Relaxed structures from a DFT study of the fcc Cu(111) / 7.5 C atoms per nm² / fcc Cu(111) junction

They can include metastable forms and reference structures, such as a clean host or a free molecule. Learned potentials proposed many of the starting structures, and made any amorphous part.

The stack (C5Cu118), relaxed in r2SCAN under constraints:
123
Lattice="8.7585 0 0 -4.3793 7.5851 0 0 0 32" pbc="T T F"
Cu 2.92 0 6.5
Cu 7.299 0 6.5
Cu 0.73 1.264 6.5
Cu 5.109 1.264 6.5
Cu -1.46 2.528 6.5
Cu 2.92 2.528 6.5
Cu 0.73 3.793 6.5
Cu 5.109 3.793 6.5
Cu -1.46 5.057 6.5
Cu 2.92 5.057 6.5
Cu -3.649 6.321 6.5
Cu 0.73 6.321 6.5
Cu 1.46 0 8.564
Cu 5.839 0 8.564
Cu -0.73 1.264 8.564
Cu 3.649 1.264 8.564
Cu 1.46 2.528 8.564
Cu 5.839 2.528 8.564
Cu -0.73 3.793 8.564
Cu 3.649 3.793 8.564
Cu -2.92 5.057 8.564
Cu 1.46 5.057 8.564
Cu -0.73 6.321 8.564
Cu 3.649 6.321 8.564
Cu 4.391 0.003 10.595
Cu 2.182 1.288 10.612
Cu 6.582 1.256 10.624
Cu 0.003 2.532 10.635
Cu 4.377 2.529 10.623
Cu 2.199 3.81 10.632
Cu 6.56 3.769 10.615
Cu 0.013 5.048 10.606
Cu -2.192 6.311 10.591
Cu 2.214 6.322 10.621
Cu 4.389 5.065 10.665
Cu -4.358 7.582 10.653
Cu 2.934 0.052 12.59
Cu -1.413 4.96 12.627
Cu 0.754 6.319 12.637
Cu 0.723 1.291 12.726
Cu 5.117 1.266 12.674
Cu 7.295 2.503 12.706
Cu 2.908 2.552 12.695
Cu 0.748 3.792 12.721
Cu 5.084 3.768 12.705
Cu 2.953 7.576 12.703
Cu 2.92 5.069 12.752
Cu -3.62 6.324 12.783
C -1.853 6.262 13.945
Cu 5.862 0.025 14.69
Cu 3.586 1.311 14.728
Cu 7.969 1.265 14.831
Cu 5.784 2.507 14.788
Cu 1.405 2.588 14.836
Cu -0.788 3.733 14.802
Cu 3.559 3.789 14.837
Cu 1.347 5.11 14.819
Cu 1.336 0.129 14.891
Cu 5.72 4.939 14.857
Cu 3.609 6.31 14.858
C -1.291 6.671 15.125
C 0.041 6.519 15.614
C 0.474 7.217 16.788
Cu 6.485 1.194 16.92
Cu 2.213 1.256 16.944
Cu -0.045 2.474 16.917
Cu 4.335 2.517 16.921
Cu 6.52 3.72 16.931
Cu 2.141 3.777 16.942
Cu 4.319 5.008 16.948
Cu -2.307 6.267 16.927
Cu 8.719 0.013 16.967
Cu -0.051 4.937 16.951
Cu 2.249 6.3 17.003
C 4.138 0.589 17.523
Cu 2.896 0.015 19.012
Cu 0.711 1.295 19.022
Cu 7.274 2.525 19.008
Cu 0.687 3.816 19.021
Cu 5.079 3.825 19.033
Cu -1.506 5.047 19.016
Cu 2.899 5.075 19.046
Cu 0.707 6.35 18.987
Cu 5.094 6.342 19.02
Cu 7.308 0.023 19.074
Cu 5.083 1.342 19.098
Cu 2.856 2.603 19.067
Cu 1.444 0.028 21.083
Cu 5.82 0.027 21.101
Cu -0.746 1.296 21.105
Cu 3.62 1.296 21.119
Cu 1.431 2.559 21.102
Cu 5.831 2.568 21.104
Cu -0.751 3.82 21.092
Cu 3.635 3.819 21.106
Cu -2.935 5.091 21.098
Cu 1.434 5.093 21.086
Cu -0.748 6.346 21.08
Cu 3.636 6.343 21.107
Cu -0.009 0.028 23.157
Cu 4.37 0.028 23.157
Cu 2.18 1.292 23.157
Cu 6.559 1.292 23.157
Cu -0.009 2.557 23.157
Cu 4.37 2.557 23.157
Cu -2.199 3.821 23.157
Cu 2.18 3.821 23.157
Cu -0.009 5.085 23.157
Cu 4.37 5.085 23.157
Cu -2.199 6.349 23.157
Cu 2.18 6.349 23.157
Cu 2.91 0.028 25.221
Cu 7.289 0.028 25.221
Cu 0.72 1.292 25.221
Cu 5.1 1.292 25.221
Cu -1.469 2.557 25.221
Cu 2.91 2.557 25.221
Cu 0.72 3.821 25.221
Cu 5.1 3.821 25.221
Cu -1.469 5.085 25.221
Cu 2.91 5.085 25.221
Cu -3.659 6.349 25.221
Cu 0.72 6.349 25.221

The stack (C5Cu118), relaxed in r2SCAN under constraints:
123
Lattice="8.7585 0 0 -4.3793 7.5851 0 0 0 32" pbc="T T F"
Cu 2.92 0 6.5
Cu 7.299 0 6.5
Cu 0.73 1.264 6.5
Cu 5.109 1.264 6.5
Cu -1.46 2.528 6.5
Cu 2.92 2.528 6.5
Cu 0.73 3.793 6.5
Cu 5.109 3.793 6.5
Cu -1.46 5.057 6.5
Cu 2.92 5.057 6.5
Cu -3.649 6.321 6.5
Cu 0.73 6.321 6.5
Cu 1.46 0 8.564
Cu 5.839 0 8.564
Cu -0.73 1.264 8.564
Cu 3.649 1.264 8.564
Cu 1.46 2.528 8.564
Cu 5.839 2.528 8.564
Cu -0.73 3.793 8.564
Cu 3.649 3.793 8.564
Cu -2.92 5.057 8.564
Cu 1.46 5.057 8.564
Cu -0.73 6.321 8.564
Cu 3.649 6.321 8.564
Cu 0.014 0.005 10.625
Cu 4.384 0.01 10.601
Cu 2.195 1.274 10.638
Cu 6.577 1.259 10.624
Cu 0.01 2.523 10.619
Cu 4.384 2.528 10.63
Cu -2.184 3.788 10.618
Cu 2.2 3.802 10.627
Cu 0.011 5.048 10.613
Cu 4.387 5.058 10.624
Cu -2.185 6.326 10.625
Cu 2.217 6.32 10.616
Cu 0.785 6.322 12.61
Cu 2.903 0.006 12.688
Cu 7.34 0.01 12.69
Cu 0.749 1.263 12.717
Cu 5.141 1.296 12.681
Cu -1.439 2.519 12.69
Cu 2.929 2.55 12.697
Cu 0.751 3.77 12.688
Cu 5.109 3.794 12.699
Cu -1.473 5.035 12.653
Cu 2.933 5.06 12.721
Cu 5.101 6.323 12.704
C -0.219 7.087 14.156
Cu -0.713 3.727 14.74
Cu 1.419 0.028 14.811
Cu 5.942 0.098 14.783
Cu -0.708 1.292 14.815
Cu 3.651 1.322 14.798
Cu 1.473 2.544 14.81
Cu 5.834 2.584 14.783
Cu 3.593 3.816 14.813
Cu 1.433 5.095 14.814
Cu 5.703 5.061 14.772
Cu 3.632 6.35 14.826
C -0.463 6.008 14.947
C -1.374 5.377 15.722
Cu -0.005 0.071 16.93
Cu 2.202 1.326 16.901
Cu 6.598 1.35 16.908
Cu 0.038 2.561 16.931
Cu 4.399 2.62 16.901
Cu -2.153 3.862 16.911
Cu 2.191 3.853 16.934
Cu 4.319 5.116 16.945
Cu 2.2 6.401 16.937
Cu 0.069 5.091 17.079
Cu -2.297 6.416 17.068
C 3.937 0.629 17.366
C 0.722 7.575 17.401
Cu 0.73 1.338 19.031
Cu -1.444 2.607 19.018
Cu 5.119 3.874 19.009
Cu 2.928 5.119 19.045
Cu 2.893 0.069 19.082
Cu 7.337 0.084 19.079
Cu 5.129 1.364 19.083
Cu 2.916 2.627 19.061
Cu 0.749 3.842 19.064
Cu -1.47 5.108 19.099
Cu -3.682 6.393 19.072
Cu 0.755 6.374 19.096
Cu 1.468 0.077 21.123
Cu 5.857 0.082 21.14
Cu -0.716 1.347 21.117
Cu 3.662 1.346 21.133
Cu 1.474 2.595 21.123
Cu 5.855 2.612 21.102
Cu -0.713 3.863 21.129
Cu 3.67 3.866 21.112
Cu -2.915 5.133 21.129
Cu 1.475 5.128 21.128
Cu -0.717 6.397 21.135
Cu 3.653 6.392 21.13
Cu 0.021 0.074 23.184
Cu 4.4 0.074 23.184
Cu 2.211 1.339 23.184
Cu 6.59 1.339 23.184
Cu 0.021 2.603 23.184
Cu 4.4 2.603 23.184
Cu -2.168 3.867 23.184
Cu 2.211 3.867 23.184
Cu 0.021 5.131 23.184
Cu 4.4 5.131 23.184
Cu -2.168 6.395 23.184
Cu 2.211 6.395 23.184
Cu 2.941 0.074 25.248
Cu 7.32 0.074 25.248
Cu 0.751 1.339 25.248
Cu 5.13 1.339 25.248
Cu -1.439 2.603 25.248
Cu 2.941 2.603 25.248
Cu 0.751 3.867 25.248
Cu 5.13 3.867 25.248
Cu -1.439 5.131 25.248
Cu 2.941 5.131 25.248
Cu -3.628 6.395 25.248
Cu 0.751 6.395 25.248

The stack (C5Cu118), relaxed in r2SCAN under constraints:
123
Lattice="8.7585 0 0 -4.3793 7.5851 0 0 0 32" pbc="T T F"
Cu 2.92 0 6.5
Cu 7.299 0 6.5
Cu 0.73 1.264 6.5
Cu 5.109 1.264 6.5
Cu -1.46 2.528 6.5
Cu 2.92 2.528 6.5
Cu 0.73 3.793 6.5
Cu 5.109 3.793 6.5
Cu -1.46 5.057 6.5
Cu 2.92 5.057 6.5
Cu -3.649 6.321 6.5
Cu 0.73 6.321 6.5
Cu 1.46 0 8.564
Cu 5.839 0 8.564
Cu -0.73 1.264 8.564
Cu 3.649 1.264 8.564
Cu 1.46 2.528 8.564
Cu 5.839 2.528 8.564
Cu -0.73 3.793 8.564
Cu 3.649 3.793 8.564
Cu -2.92 5.057 8.564
Cu 1.46 5.057 8.564
Cu -0.73 6.321 8.564
Cu 3.649 6.321 8.564
Cu 2.198 1.266 10.609
Cu 6.584 1.266 10.621
Cu 0.008 2.538 10.621
Cu 4.392 2.529 10.617
Cu -2.184 3.799 10.642
Cu 2.189 3.796 10.615
Cu 4.38 5.045 10.622
Cu 0.003 5.063 10.638
Cu -2.179 6.318 10.617
Cu 2.192 6.32 10.63
Cu -4.375 7.577 10.608
Cu 0.017 7.582 10.623
Cu 0.735 1.255 12.652
Cu 5.147 1.268 12.678
Cu -1.438 2.536 12.692
Cu 2.932 2.549 12.656
Cu 0.741 3.805 12.701
Cu 5.114 3.783 12.723
Cu -1.445 5.068 12.733
Cu 2.928 5.055 12.694
Cu 0.742 6.319 12.737
Cu 5.121 6.293 12.657
Cu -1.435 7.583 12.659
Cu 2.933 7.584 12.683
Cu 3.714 1.33 14.655
Cu 1.444 2.502 14.686
Cu 3.684 6.352 14.716
Cu -2.955 7.528 14.667
Cu 5.878 0.02 14.779
Cu -0.718 1.262 14.769
Cu 5.89 2.536 14.775
Cu -0.715 3.804 14.792
Cu 3.632 3.805 14.827
Cu 5.842 5.015 14.788
Cu 1.48 5.064 14.807
Cu -0.697 6.342 14.846
C 2.741 0.145 16.109
C 2.758 1.46 16.473
C 2.502 4.452 16.469
Cu 6.67 1.208 16.903
Cu -0.02 2.446 16.857
Cu 4.531 2.432 16.878
Cu -2.132 3.716 16.905
Cu 4.416 4.978 16.903
Cu 2.303 6.365 16.878
Cu -4.267 7.511 16.855
Cu 0.126 4.945 16.953
Cu -2.148 6.128 16.995
Cu 0.15 7.473 16.989
C 1.925 2.161 17.402
C 1.873 3.586 17.378
Cu 0.879 1.204 18.921
Cu 5.248 1.216 19.017
Cu -1.346 2.478 19.013
Cu 5.227 3.731 19.001
Cu -1.365 4.992 19.034
Cu 2.999 4.991 18.997
Cu -3.576 6.249 19.01
Cu 3.053 7.539 18.982
Cu 3.078 2.437 19.095
Cu 0.802 3.81 19.085
Cu 0.844 6.312 19.061
Cu -1.345 7.477 19.072
Cu -0.595 1.207 21.05
Cu 3.783 1.194 21.102
Cu 1.572 2.467 21.096
Cu 5.965 2.472 21.086
Cu -0.619 3.731 21.095
Cu 3.775 3.742 21.08
Cu -2.805 4.999 21.09
Cu 1.586 5.005 21.105
Cu -0.607 6.251 21.112
Cu 3.761 6.262 21.073
Cu -2.811 7.53 21.07
Cu 1.6 7.535 21.096
Cu 2.324 1.204 23.146
Cu 6.703 1.204 23.146
Cu 0.134 2.468 23.146
Cu 4.513 2.468 23.146
Cu -2.056 3.732 23.146
Cu 2.324 3.732 23.146
Cu 0.134 4.996 23.146
Cu 4.513 4.996 23.146
Cu -2.056 6.26 23.146
Cu 2.324 6.26 23.146
Cu -4.245 7.525 23.146
Cu 0.134 7.525 23.146
Cu 0.864 1.204 25.211
Cu 5.243 1.204 25.211
Cu -1.326 2.468 25.211
Cu 3.053 2.468 25.211
Cu 0.864 3.732 25.211
Cu 5.243 3.732 25.211
Cu -1.326 4.996 25.211
Cu 3.053 4.996 25.211
Cu -3.516 6.26 25.211
Cu 0.864 6.26 25.211
Cu -1.326 7.525 25.211
Cu 3.053 7.525 25.211

The stack (C5Cu118), relaxed in r2SCAN under constraints:
123
Lattice="8.7585 0 0 -4.3793 7.5851 0 0 0 32" pbc="T T F"
Cu 2.92 0 6.5
Cu 7.299 0 6.5
Cu 0.73 1.264 6.5
Cu 5.109 1.264 6.5
Cu -1.46 2.528 6.5
Cu 2.92 2.528 6.5
Cu 0.73 3.793 6.5
Cu 5.109 3.793 6.5
Cu -1.46 5.057 6.5
Cu 2.92 5.057 6.5
Cu -3.649 6.321 6.5
Cu 0.73 6.321 6.5
Cu 1.46 0 8.564
Cu 5.839 0 8.564
Cu -0.73 1.264 8.564
Cu 3.649 1.264 8.564
Cu 1.46 2.528 8.564
Cu 5.839 2.528 8.564
Cu -0.73 3.793 8.564
Cu 3.649 3.793 8.564
Cu -2.92 5.057 8.564
Cu 1.46 5.057 8.564
Cu -0.73 6.321 8.564
Cu 3.649 6.321 8.564
Cu 0.011 0.016 10.608
Cu 4.389 0.002 10.621
Cu 2.203 1.264 10.634
Cu 6.578 1.265 10.625
Cu 0.009 2.539 10.618
Cu 4.38 2.529 10.625
Cu -2.184 3.8 10.617
Cu 2.196 3.787 10.644
Cu 4.381 5.048 10.597
Cu 0.016 5.055 10.621
Cu -2.158 6.327 10.604
Cu 2.195 6.319 10.63
Cu -3.582 6.323 12.581
Cu 2.93 0.013 12.712
Cu 7.298 0.012 12.677
Cu 0.754 1.307 12.682
Cu 5.108 1.268 12.688
Cu -1.447 2.547 12.681
Cu 2.937 2.541 12.73
Cu 0.743 3.809 12.717
Cu 5.132 3.757 12.667
Cu -1.422 5.052 12.674
Cu 2.903 5.053 12.704
Cu 0.71 6.327 12.701
C 4.121 5.702 14.136
Cu -0.728 1.364 14.732
Cu -2.857 5.013 14.729
Cu 5.623 0.028 14.769
Cu 3.548 1.281 14.798
Cu 5.803 2.508 14.769
Cu 1.447 2.553 14.802
Cu -0.76 3.79 14.81
Cu 1.37 5.054 14.816
Cu -0.799 6.31 14.82
Cu -2.973 7.575 14.802
Cu 3.658 3.867 14.897
C 3.803 6.796 14.884
C 2.904 7.335 15.738
Cu 2.143 1.208 16.916
Cu 6.568 1.223 16.914
Cu 4.368 2.422 16.893
Cu -0.011 2.485 16.929
Cu 6.52 3.729 16.899
Cu 2.14 3.751 16.917
C 4.027 4.383 16.941
Cu -0.072 4.984 16.926
Cu -2.229 6.223 16.937
Cu -0.108 7.537 16.94
Cu 2.015 6.221 17.058
Cu 4.42 7.483 17.072
C 4.741 5.395 17.456
Cu 3.662 1.22 19.018
Cu 5.858 2.442 19.014
Cu 1.458 2.479 19.013
Cu -0.744 3.729 19.02
Cu 3.655 3.736 19.008
Cu -0.706 6.275 19.033
Cu 8.038 1.223 19.054
Cu -2.877 5.014 19.081
Cu 1.419 4.984 19.075
Cu 3.657 6.266 19.078
Cu 1.457 7.538 19.069
Cu -2.873 7.584 19.085
Cu 0.728 1.226 21.114
Cu 5.106 1.229 21.108
Cu 2.921 2.492 21.083
Cu 7.291 2.488 21.104
Cu 0.723 3.737 21.106
Cu 5.108 3.743 21.096
Cu -1.45 5.012 21.101
Cu 2.92 5.005 21.109
Cu 0.733 6.277 21.121
Cu 5.118 6.282 21.127
Cu -1.446 7.543 21.106
Cu 2.922 7.54 21.11
Cu 2.181 1.224 23.164
Cu 6.561 1.224 23.164
Cu -0.008 2.488 23.164
Cu 4.371 2.488 23.164
Cu 2.181 3.752 23.164
Cu 6.561 3.752 23.164
Cu -0.008 5.016 23.164
Cu 4.371 5.016 23.164
Cu -2.198 6.281 23.164
Cu 2.181 6.281 23.164
Cu -0.008 7.545 23.164
Cu 4.371 7.545 23.164
Cu 3.641 1.224 25.228
Cu 8.02 1.224 25.228
Cu 1.452 2.488 25.228
Cu 5.831 2.488 25.228
Cu -0.738 3.752 25.228
Cu 3.641 3.752 25.228
Cu 1.452 5.016 25.228
Cu 5.831 5.016 25.228
Cu -0.738 6.281 25.228
Cu 3.641 6.281 25.228
Cu -2.928 7.545 25.228
Cu 1.452 7.545 25.228

The stack (C5Cu118), relaxed in r2SCAN under constraints:
123
Lattice="8.7585 0 0 -4.3793 7.5851 0 0 0 32" pbc="T T F"
Cu 2.92 0 6.5
Cu 7.299 0 6.5
Cu 0.73 1.264 6.5
Cu 5.109 1.264 6.5
Cu -1.46 2.528 6.5
Cu 2.92 2.528 6.5
Cu 0.73 3.793 6.5
Cu 5.109 3.793 6.5
Cu -1.46 5.057 6.5
Cu 2.92 5.057 6.5
Cu -3.649 6.321 6.5
Cu 0.73 6.321 6.5
Cu 1.46 0 8.564
Cu 5.839 0 8.564
Cu -0.73 1.264 8.564
Cu 3.649 1.264 8.564
Cu 1.46 2.528 8.564
Cu 5.839 2.528 8.564
Cu -0.73 3.793 8.564
Cu 3.649 3.793 8.564
Cu -2.92 5.057 8.564
Cu 1.46 5.057 8.564
Cu -0.73 6.321 8.564
Cu 3.649 6.321 8.564
Cu 2.195 1.258 10.61
Cu 6.584 1.262 10.622
Cu 0.011 2.529 10.617
Cu 4.39 2.534 10.607
Cu -2.18 3.79 10.628
Cu 2.196 3.8 10.615
Cu 0.004 5.062 10.623
Cu 4.384 5.06 10.641
Cu -2.195 6.316 10.626
Cu 2.195 6.321 10.629
Cu -4.369 7.581 10.627
Cu 0.006 7.584 10.616
Cu 2.937 2.523 12.636
Cu 0.743 1.259 12.685
Cu 5.136 1.27 12.657
Cu -1.428 2.527 12.69
Cu 0.733 3.82 12.681
Cu 5.139 3.789 12.689
Cu -1.454 5.061 12.689
Cu 2.923 5.057 12.705
Cu -3.641 6.327 12.747
Cu 0.739 6.326 12.704
Cu -1.458 7.564 12.674
Cu 2.942 7.579 12.696
Cu 5.837 0.026 14.723
Cu 3.725 1.201 14.666
Cu 1.436 2.59 14.655
Cu 3.699 3.759 14.685
Cu 1.453 -0.001 14.844
Cu -0.729 1.268 14.775
Cu 5.864 2.514 14.772
Cu -0.746 3.79 14.769
Cu -2.905 5.051 14.793
Cu 1.499 5.062 14.829
Cu -0.712 6.266 14.779
Cu 3.652 6.313 14.81
C 2.399 1.393 16.093
C 2.36 2.7 16.49
C 2.632 5.697 16.471
Cu 7.217 0.026 16.882
Cu 5.026 1.177 16.861
Cu 7.229 2.454 16.904
Cu 0.606 3.681 16.88
Cu 5.158 3.692 16.86
Cu -1.489 4.964 16.907
Cu 0.72 6.228 16.904
Cu 0.614 1.134 16.991
Cu 5.012 6.191 16.956
Cu -1.474 7.377 16.991
C 3.214 3.402 17.401
C 3.271 4.826 17.369
Cu 4.259 2.452 18.924
Cu 6.464 1.203 18.983
Cu -0.109 2.464 19.018
Cu 6.485 3.727 19.013
Cu -0.088 4.979 19.002
Cu -2.255 6.241 19.032
Cu 2.137 6.242 18.999
Cu -0.046 7.497 19.01
Cu 2.104 1.14 19.075
Cu 2.061 3.686 19.095
Cu 4.334 5.056 19.084
Cu 4.293 7.56 19.061
Cu 3.571 1.193 21.071
Cu 7.918 1.199 21.096
Cu 1.356 2.443 21.102
Cu 5.734 2.456 21.05
Cu -0.826 3.72 21.086
Cu 3.567 3.716 21.096
Cu 1.364 4.991 21.08
Cu 5.757 4.98 21.095
Cu -0.816 6.248 21.09
Cu 3.553 6.254 21.105
Cu -3.013 7.499 21.112
Cu 1.377 7.512 21.074
Cu 0.627 1.188 23.146
Cu 5.006 1.188 23.146
Cu 2.816 2.452 23.146
Cu 7.195 2.452 23.146
Cu 0.627 3.717 23.146
Cu 5.006 3.717 23.146
Cu -1.563 4.981 23.146
Cu 2.816 4.981 23.146
Cu 0.627 6.245 23.146
Cu 5.006 6.245 23.146
Cu -1.563 7.509 23.146
Cu 2.816 7.509 23.146
Cu 2.086 1.188 25.211
Cu 6.466 1.188 25.211
Cu -0.103 2.452 25.211
Cu 4.276 2.452 25.211
Cu 2.086 3.717 25.211
Cu 6.466 3.717 25.211
Cu -0.103 4.981 25.211
Cu 4.276 4.981 25.211
Cu -2.293 6.245 25.211
Cu 2.086 6.245 25.211
Cu -0.103 7.509 25.211
Cu 4.276 7.509 25.211

The stack (C5Cu118), relaxed in r2SCAN under constraints:
123
Lattice="8.7585 0 0 -4.3793 7.5851 0 0 0 32" pbc="T T F"
Cu 2.92 0 6.5
Cu 7.299 0 6.5
Cu 0.73 1.264 6.5
Cu 5.109 1.264 6.5
Cu -1.46 2.528 6.5
Cu 2.92 2.528 6.5
Cu 0.73 3.793 6.5
Cu 5.109 3.793 6.5
Cu -1.46 5.057 6.5
Cu 2.92 5.057 6.5
Cu -3.649 6.321 6.5
Cu 0.73 6.321 6.5
Cu 1.46 0 8.564
Cu 5.839 0 8.564
Cu -0.73 1.264 8.564
Cu 3.649 1.264 8.564
Cu 1.46 2.528 8.564
Cu 5.839 2.528 8.564
Cu -0.73 3.793 8.564
Cu 3.649 3.793 8.564
Cu -2.92 5.057 8.564
Cu 1.46 5.057 8.564
Cu -0.73 6.321 8.564
Cu 3.649 6.321 8.564
Cu -0.004 0.031 10.613
Cu 6.578 1.264 10.618
Cu 0.015 2.542 10.614
Cu 4.389 2.51 10.597
Cu -2.185 3.788 10.624
Cu 2.209 3.793 10.63
Cu 0.017 5.068 10.622
Cu 4.38 5.053 10.606
Cu -2.174 6.331 10.59
Cu 2.198 1.256 10.654
Cu 2.207 6.317 10.658
Cu 0.005 7.582 10.656
Cu 5.093 3.75 12.647
Cu -1.452 5.047 12.637
Cu 5.078 6.365 12.572
Cu 7.329 0.02 12.731
Cu 5.161 1.221 12.693
Cu 0.746 1.337 12.712
Cu -1.439 2.524 12.679
Cu 2.944 2.5 12.68
Cu 0.75 3.828 12.67
Cu 2.947 5.061 12.74
Cu 0.762 6.326 12.733
Cu -1.441 7.576 12.757
C -2.536 6.127 14.089
C 3.885 3.381 14.312
Cu 5.95 0.109 14.845
Cu -0.656 1.365 14.814
Cu 5.839 2.563 14.78
Cu 1.626 2.713 14.833
Cu -0.494 3.827 14.761
Cu 1.548 5.226 14.848
Cu 3.825 6.416 14.823
Cu 1.524 0.272 14.915
Cu 3.732 1.407 14.859
C -2.191 5.124 14.908
Cu -0.563 6.519 14.91
C 3.354 4.417 14.991
C -2.232 4.124 15.792
Cu 7.415 0.15 16.934
Cu -1.368 2.685 16.939
Cu 3.049 5.172 16.884
Cu 3.02 0.2 17.013
Cu 5.209 1.385 16.99
Cu 0.814 1.452 16.951
Cu 3.011 2.665 17.012
Cu 0.826 3.947 16.98
Cu 0.855 6.49 16.983
Cu 5.151 3.933 17.143
Cu -1.308 5.289 17.141
Cu -3.557 6.527 17.053
Cu -0.641 1.432 19.024
Cu 1.55 5.22 19.027
Cu 3.724 6.467 19.037
Cu 1.562 0.179 19.075
Cu 5.953 0.165 19.061
Cu 3.762 1.45 19.078
Cu 1.542 2.691 19.056
Cu 5.943 2.675 19.108
Cu -0.629 3.942 19.101
Cu 3.717 3.961 19.084
Cu -2.83 5.24 19.124
Cu -0.618 6.515 19.098
Cu 0.092 0.16 21.112
Cu 4.487 0.175 21.137
Cu 2.293 1.434 21.13
Cu 6.679 1.425 21.141
Cu 0.103 2.682 21.141
Cu -2.089 3.959 21.149
Cu 2.28 3.958 21.131
Cu 0.107 5.222 21.138
Cu 4.471 5.226 21.146
Cu 2.288 6.481 21.124
Cu 4.48 2.702 21.15
Cu -2.086 6.494 21.154
Cu 3.027 0.167 23.196
Cu 7.406 0.167 23.196
Cu 0.838 1.431 23.196
Cu 5.217 1.431 23.196
Cu -1.352 2.695 23.196
Cu 3.027 2.695 23.196
Cu 0.838 3.959 23.196
Cu 5.217 3.959 23.196
Cu -1.352 5.224 23.196
Cu 3.027 5.224 23.196
Cu -3.542 6.488 23.196
Cu 0.838 6.488 23.196
Cu 1.567 0.167 25.26
Cu 5.947 0.167 25.26
Cu -0.622 1.431 25.26
Cu 3.757 1.431 25.26
Cu 1.567 2.695 25.26
Cu 5.947 2.695 25.26
Cu -0.622 3.959 25.26
Cu 3.757 3.959 25.26
Cu -2.812 5.224 25.26
Cu 1.567 5.224 25.26
Cu -0.622 6.488 25.26
Cu 3.757 6.488 25.26

The stack (C5Cu118), relaxed in r2SCAN under constraints:
123
Lattice="8.7585 0 0 -4.3793 7.5851 0 0 0 32" pbc="T T F"
Cu 2.92 0 6.5
Cu 7.299 0 6.5
Cu 0.73 1.264 6.5
Cu 5.109 1.264 6.5
Cu -1.46 2.528 6.5
Cu 2.92 2.528 6.5
Cu 0.73 3.793 6.5
Cu 5.109 3.793 6.5
Cu -1.46 5.057 6.5
Cu 2.92 5.057 6.5
Cu -3.649 6.321 6.5
Cu 0.73 6.321 6.5
Cu 1.46 0 8.564
Cu 5.839 0 8.564
Cu -0.73 1.264 8.564
Cu 3.649 1.264 8.564
Cu 1.46 2.528 8.564
Cu 5.839 2.528 8.564
Cu -0.73 3.793 8.564
Cu 3.649 3.793 8.564
Cu -2.92 5.057 8.564
Cu 1.46 5.057 8.564
Cu -0.73 6.321 8.564
Cu 3.649 6.321 8.564
Cu 4.377 0.01 10.624
Cu 6.571 1.268 10.618
Cu 0.011 2.507 10.613
Cu 4.382 2.529 10.632
Cu -2.165 3.792 10.603
Cu 2.194 3.779 10.615
Cu 0.021 5.067 10.605
Cu 4.393 5.059 10.607
Cu -2.183 6.328 10.632
Cu 2.192 6.334 10.62
Cu 4.382 7.573 10.64
Cu 2.205 1.274 10.658
Cu 0.691 3.766 12.633
Cu 5.203 3.799 12.627
Cu 2.881 5.081 12.614
Cu 2.929 0.024 12.729
Cu 0.74 1.226 12.707
Cu 5.118 1.263 12.694
Cu 7.307 2.504 12.684
Cu -1.412 5.081 12.658
Cu -3.631 6.291 12.714
Cu 0.732 6.342 12.697
Cu 2.918 7.582 12.712
Cu 2.899 2.555 12.784
C 3.202 3.932 14.309
C 4.466 4.601 14.332
Cu -0.079 2.397 14.731
Cu -0.068 5.057 14.731
Cu 6.582 1.204 14.81
Cu 4.426 2.394 14.848
Cu 6.512 3.775 14.766
Cu 2.143 6.33 14.834
Cu -2.101 6.369 14.836
Cu 4.403 7.514 14.811
Cu 0.01 7.569 14.814
Cu 2.182 1.256 14.855
C 2.18 4.313 15.237
C 4.892 5.593 15.231
C 1.049 3.647 15.615
Cu -0.668 1.187 16.938
Cu 3.751 1.199 16.941
Cu 5.942 2.479 16.924
Cu -0.632 3.763 16.874
Cu -2.827 5.016 16.904
Cu -0.624 6.286 16.941
Cu 3.779 6.256 16.882
Cu 1.553 7.564 16.945
Cu 1.542 2.401 17.049
Cu 3.744 3.699 17.021
Cu -2.796 7.567 16.992
Cu 1.606 5.078 17.056
Cu 6.673 1.228 19.026
Cu 0.081 2.483 19.04
Cu 4.489 2.47 19.023
Cu -2.082 3.757 18.968
Cu 0.104 5.01 19.027
Cu 4.481 5.019 19.006
Cu -2.084 6.265 19.018
Cu 2.315 6.297 19.032
Cu -4.272 7.546 19.01
Cu 0.114 7.524 19.023
Cu 2.307 1.212 19.058
Cu 2.293 3.743 19.078
Cu 0.841 1.221 21.097
Cu 5.221 1.218 21.085
Cu -1.356 2.493 21.087
Cu 3.039 2.484 21.107
Cu 0.836 3.749 21.102
Cu 5.224 3.752 21.072
Cu -1.349 5.009 21.084
Cu 3.039 5.018 21.099
Cu -3.538 6.279 21.083
Cu 0.847 6.274 21.095
Cu -1.345 7.533 21.091
Cu 3.035 7.547 21.089
Cu -0.61 1.22 23.149
Cu 3.769 1.22 23.149
Cu 1.58 2.484 23.149
Cu 5.959 2.484 23.149
Cu -0.61 3.749 23.149
Cu 3.769 3.749 23.149
Cu -2.8 5.013 23.149
Cu 1.58 5.013 23.149
Cu -0.61 6.277 23.149
Cu 3.769 6.277 23.149
Cu -2.8 7.541 23.149
Cu 1.58 7.541 23.149
Cu 2.309 1.22 25.213
Cu 6.689 1.22 25.213
Cu 0.12 2.484 25.213
Cu 4.499 2.484 25.213
Cu -2.07 3.749 25.213
Cu 2.309 3.749 25.213
Cu 0.12 5.013 25.213
Cu 4.499 5.013 25.213
Cu -2.07 6.277 25.213
Cu 2.31 6.277 25.213
Cu -4.259 7.541 25.213
Cu 0.12 7.541 25.213
